Relaxed surfaces of Mo2AlC (P63/mmc)

Miller indices refer to the conventional cell with roughly a = 3.0 Å, c = 13.5 Å. A slab's termination, or an adsorbate's site, needn't be the most stable one. Unless it was free, the lattice is the bulk crystal's, which may come from another functional.

A (10-10) slab (8 Al, 8 C and 16 Mo atoms), relaxed in RPBE:
32
Lattice="3.0388 0 0 0 13.5498 0 0 0 25.9839" pbc="T T F"
Al 1.519 3.387 7.422
Mo 0 1.291 8.394
Mo 0 5.484 8.394
C 1.519 6.816 8.879
C 1.519 13.509 8.879
Mo 0 7.882 9.9
Mo 0 12.443 9.9
Al 0 3.387 10.033
Al 1.519 10.162 10.645
Mo 1.519 1.17 10.835
Mo 1.519 5.605 10.835
C 0 6.83 11.659
C 0 13.494 11.659
Al 1.519 3.387 12.581
Mo 1.519 7.999 12.583
Mo 1.519 12.326 12.583
Mo 0 1.224 13.401
Mo 0 5.551 13.401
Al 0 10.162 13.403
C 1.519 0.055 14.325
C 1.519 6.72 14.325
Mo 0 7.944 15.149
Mo 0 12.38 15.149
Al 0 3.387 15.339
Al 1.519 10.162 15.951
Mo 1.519 1.107 16.084
Mo 1.519 5.668 16.084
C 0 0.041 17.105
C 0 6.734 17.105
Mo 1.519 8.065 17.589
Mo 1.519 12.259 17.589
Al 0 10.162 18.562

A (10-10) slab with C added as an adsorbate (16 Al, 17 C and 32 Mo atoms), relaxed in RPBE with the first 32 atoms held:
65
Lattice="6.0776 0 0 0 13.5498 0 0 0 25.9839" pbc="T T F"
Al 1.519 3.387 6.172
Al 4.558 3.387 6.172
Mo 0 1.291 7.144
Mo 3.039 1.291 7.144
Mo 0 5.484 7.144
Mo 3.039 5.484 7.144
C 1.519 6.816 7.629
C 4.558 6.816 7.629
C 1.519 13.509 7.629
C 4.558 13.509 7.629
Mo 0 7.882 8.65
Mo 3.039 7.882 8.65
Mo 0 12.443 8.65
Mo 3.039 12.443 8.65
Al 0 3.387 8.783
Al 3.039 3.387 8.783
Al 1.519 10.162 9.395
Al 4.558 10.162 9.395
Mo 1.519 1.17 9.585
Mo 4.558 1.17 9.585
Mo 1.519 5.605 9.585
Mo 4.558 5.605 9.585
C 0 6.83 10.409
C 3.039 6.83 10.409
C 0 13.494 10.409
C 3.039 13.494 10.409
Al 1.519 3.387 11.331
Al 4.558 3.387 11.331
Mo 1.519 7.999 11.333
Mo 4.558 7.999 11.333
Mo 1.519 12.326 11.333
Mo 4.558 12.326 11.333
Mo 0.019 1.215 12.167
Mo 3.019 1.215 12.167
Mo 0.019 5.56 12.167
Mo 3.019 5.56 12.167
Al 0.008 10.162 12.172
Al 3.031 10.162 12.172
C 4.558 0.039 13.062
C 1.519 0.065 13.073
C 1.519 6.71 13.073
C 4.558 6.736 13.062
Mo 0.01 7.926 13.919
Mo 3.029 7.926 13.919
Mo 0.01 12.399 13.919
Mo 3.029 12.399 13.919
Al 3.188 3.387 13.98
Al 5.929 3.387 13.98
Al 1.519 10.162 14.716
Al 4.558 10.162 14.699
Mo 4.558 1.093 14.809
Mo 4.558 5.682 14.809
Mo 1.519 1.342 14.882
Mo 1.519 5.433 14.882
C 1.519 3.387 15.187
C 0.016 0.081 15.84
C 3.023 0.081 15.84
C 0.016 6.694 15.84
C 3.023 6.694 15.84
Mo 1.519 8.007 16.334
Mo 4.558 8.057 16.317
Mo 1.519 12.318 16.334
Mo 4.558 12.268 16.317
Al 0.022 10.162 17.271
Al 3.017 10.162 17.271

A (10-10) slab with C added as an adsorbate (16 Al, 17 C and 32 Mo atoms), relaxed in RPBE with the first 32 atoms held:
65
Lattice="6.0776 0 0 0 13.5498 0 0 0 25.9839" pbc="T T F"
Al 1.519 3.387 6.172
Al 4.558 3.387 6.172
Mo 0 1.291 7.144
Mo 3.039 1.291 7.144
Mo 0 5.484 7.144
Mo 3.039 5.484 7.144
C 1.519 6.816 7.629
C 4.558 6.816 7.629
C 1.519 13.509 7.629
C 4.558 13.509 7.629
Mo 0 7.882 8.65
Mo 3.039 7.882 8.65
Mo 0 12.443 8.65
Mo 3.039 12.443 8.65
Al 0 3.387 8.783
Al 3.039 3.387 8.783
Al 1.519 10.162 9.395
Al 4.558 10.162 9.395
Mo 1.519 1.17 9.585
Mo 4.558 1.17 9.585
Mo 1.519 5.605 9.585
Mo 4.558 5.605 9.585
C 0 6.83 10.409
C 3.039 6.83 10.409
C 0 13.494 10.409
C 3.039 13.494 10.409
Al 1.519 3.387 11.331
Al 4.558 3.387 11.331
Mo 1.519 7.999 11.333
Mo 4.558 7.999 11.333
Mo 1.519 12.326 11.333
Mo 4.558 12.326 11.333
Al 3.059 10.162 12.131
Al 6.057 10.162 12.131
Mo 0.001 1.218 12.155
Mo 3.037 1.218 12.155
Mo 0.001 5.557 12.155
Mo 3.037 5.557 12.155
C 1.519 0.045 13.083
C 4.558 0.042 13.068
C 1.519 6.73 13.083
C 4.558 6.733 13.068
Mo 0.002 7.947 13.914
Mo 3.036 7.947 13.914
Mo 0.002 12.378 13.914
Mo 3.036 12.378 13.914
Al 3.042 3.387 14.065
Al 6.074 3.387 14.065
Al 1.519 10.162 14.584
Mo 1.519 1.128 14.825
Mo 4.558 1.122 14.812
Mo 1.519 5.647 14.825
Mo 4.558 5.653 14.812
Al 4.558 10.162 14.773
C 0.023 0.066 15.822
C 3.016 0.066 15.822
C 0.023 6.709 15.822
C 3.016 6.709 15.822
Mo 4.558 7.961 16.375
Mo 1.519 8.152 16.367
Mo 1.519 12.173 16.367
Mo 4.558 12.363 16.375
C 1.519 10.162 16.67
Al 3.319 10.162 17.425
Al 5.797 10.162 17.425

A (10-10) slab with O added as an adsorbate (16 Al, 16 C, 32 Mo and 1 O atoms), relaxed in RPBE with the first 32 atoms held:
65
Lattice="6.0776 0 0 0 13.5498 0 0 0 25.9839" pbc="T T F"
Al 1.519 3.387 6.172
Al 4.558 3.387 6.172
Mo 0 1.291 7.144
Mo 3.039 1.291 7.144
Mo 0 5.484 7.144
Mo 3.039 5.484 7.144
C 1.519 6.816 7.629
C 4.558 6.816 7.629
C 1.519 13.509 7.629
C 4.558 13.509 7.629
Mo 0 7.882 8.65
Mo 3.039 7.882 8.65
Mo 0 12.443 8.65
Mo 3.039 12.443 8.65
Al 0 3.387 8.783
Al 3.039 3.387 8.783
Al 1.519 10.162 9.395
Al 4.558 10.162 9.395
Mo 1.519 1.17 9.585
Mo 4.558 1.17 9.585
Mo 1.519 5.605 9.585
Mo 4.558 5.605 9.585
C 0 6.83 10.409
C 3.039 6.83 10.409
C 0 13.494 10.409
C 3.039 13.494 10.409
Al 1.519 3.387 11.331
Al 4.558 3.387 11.331
Mo 1.519 7.999 11.333
Mo 4.558 7.999 11.333
Mo 1.519 12.326 11.333
Mo 4.558 12.326 11.333
Mo 0 1.218 12.15
Mo 0 5.562 12.146
Mo 3.039 5.56 12.146
Mo 3.039 1.216 12.152
Al 0 10.159 12.173
Al 3.039 10.161 12.167
C 1.515 0.05 13.074
C 4.563 0.05 13.074
C 1.52 6.724 13.08
C 4.558 6.724 13.08
Mo 0 7.942 13.922
Mo 3.039 7.929 13.927
Mo 0 12.376 13.914
Mo 3.039 12.39 13.909
Al 3.039 3.387 14.049
Al 0 3.378 14.062
Al 1.545 10.151 14.748
Al 4.533 10.151 14.748
Mo 1.52 1.133 14.813
Mo 4.558 1.133 14.813
Mo 1.489 5.66 14.835
Mo 4.589 5.66 14.835
C 0 0.071 15.842
C 3.039 0.07 15.842
C 3.039 6.64 15.792
C 0 6.725 15.909
Mo 1.517 12.295 16.347
Mo 4.561 12.295 16.347
Mo 1.561 8.01 16.392
Mo 4.516 8.01 16.392
Al 0 10.224 17.245
Al 3.039 10.417 17.502
O 3.039 8.644 17.795

A (10-10) slab with O added as an adsorbate (16 Al, 16 C, 32 Mo and 1 O atoms), relaxed in RPBE with the first 32 atoms held:
65
Lattice="6.0776 0 0 0 13.5498 0 0 0 25.9839" pbc="T T F"
Al 1.519 3.387 6.172
Al 4.558 3.387 6.172
Mo 0 1.291 7.144
Mo 3.039 1.291 7.144
Mo 0 5.484 7.144
Mo 3.039 5.484 7.144
C 1.519 6.816 7.629
C 4.558 6.816 7.629
C 1.519 13.509 7.629
C 4.558 13.509 7.629
Mo 0 7.882 8.65
Mo 3.039 7.882 8.65
Mo 0 12.443 8.65
Mo 3.039 12.443 8.65
Al 0 3.387 8.783
Al 3.039 3.387 8.783
Al 1.519 10.162 9.395
Al 4.558 10.162 9.395
Mo 1.519 1.17 9.585
Mo 4.558 1.17 9.585
Mo 1.519 5.605 9.585
Mo 4.558 5.605 9.585
C 0 6.83 10.409
C 3.039 6.83 10.409
C 0 13.494 10.409
C 3.039 13.494 10.409
Al 1.519 3.387 11.331
Al 4.558 3.387 11.331
Mo 1.519 7.999 11.333
Mo 4.558 7.999 11.333
Mo 1.519 12.326 11.333
Mo 4.558 12.326 11.333
Mo 0.007 1.23 12.155
Mo 3.031 1.23 12.155
Mo 0.007 5.546 12.155
Mo 3.031 5.545 12.155
Al 0 10.163 12.158
Al 3.039 10.162 12.158
C 1.52 0.07 13.085
C 4.558 0.052 13.058
C 1.519 6.706 13.086
C 4.558 6.723 13.059
Mo 0.003 7.933 13.902
Mo 3.035 7.933 13.901
Mo 0.004 12.393 13.901
Mo 3.035 12.392 13.901
Al 3.127 3.389 14.044
Al 5.988 3.388 14.045
Al 1.519 10.163 14.693
Al 4.558 10.163 14.703
Mo 4.557 1.08 14.828
Mo 4.558 5.695 14.829
Mo 1.519 1.11 14.871
Mo 1.519 5.667 14.873
O 1.519 3.39 15.051
C 0.006 0.046 15.877
C 3.032 0.046 15.878
C 0.006 6.73 15.88
C 3.032 6.731 15.88
Mo 1.518 8.072 16.345
Mo 4.558 8.064 16.346
Mo 1.519 12.255 16.345
Mo 4.558 12.263 16.345
Al 3.043 10.163 17.309
Al 6.072 10.164 17.313
